Relaxed surfaces of SbNO2F6 (Cmmm)

Miller indices refer to the conventional cell with roughly a = 7.0 Å, b = 7.9 Å, c = 5.6 Å. A slab's termination, or an adsorbate's site, needn't be the most stable one. Unless it was free, the lattice is the bulk crystal's, which may come from another functional.

A (010) slab (18 F, 3 N, 6 O and 3 Sb atoms), relaxed in r2SCAN+rVV10:
30
Lattice="5.5467 0 0 0 6.7959 0 0 0 24.9069" pbc="T T F"
F 0 0 7.09
O 2.773 3.398 7.93
Sb 0 0 8.96
F 1.347 1.341 8.987
F 4.199 1.341 8.987
N 2.773 3.398 9.045
F 1.347 5.455 8.987
F 4.199 5.455 8.987
O 2.773 3.398 10.158
F 0 3.398 10.568
F 0 0 10.85
O 2.773 0 11.339
N 2.773 0 12.453
F 1.365 2.082 12.453
F 4.181 2.082 12.453
Sb 0 3.398 12.453
F 1.365 4.714 12.453
F 4.181 4.714 12.453
O 2.773 0 13.568
F 0 0 14.057
F 0 3.398 14.339
O 2.773 3.398 14.749
Sb 0 0 15.947
F 1.347 1.341 15.92
F 4.199 1.341 15.92
N 2.773 3.398 15.862
F 1.347 5.455 15.92
F 4.199 5.455 15.92
O 2.773 3.398 16.977
F 0 0 17.817
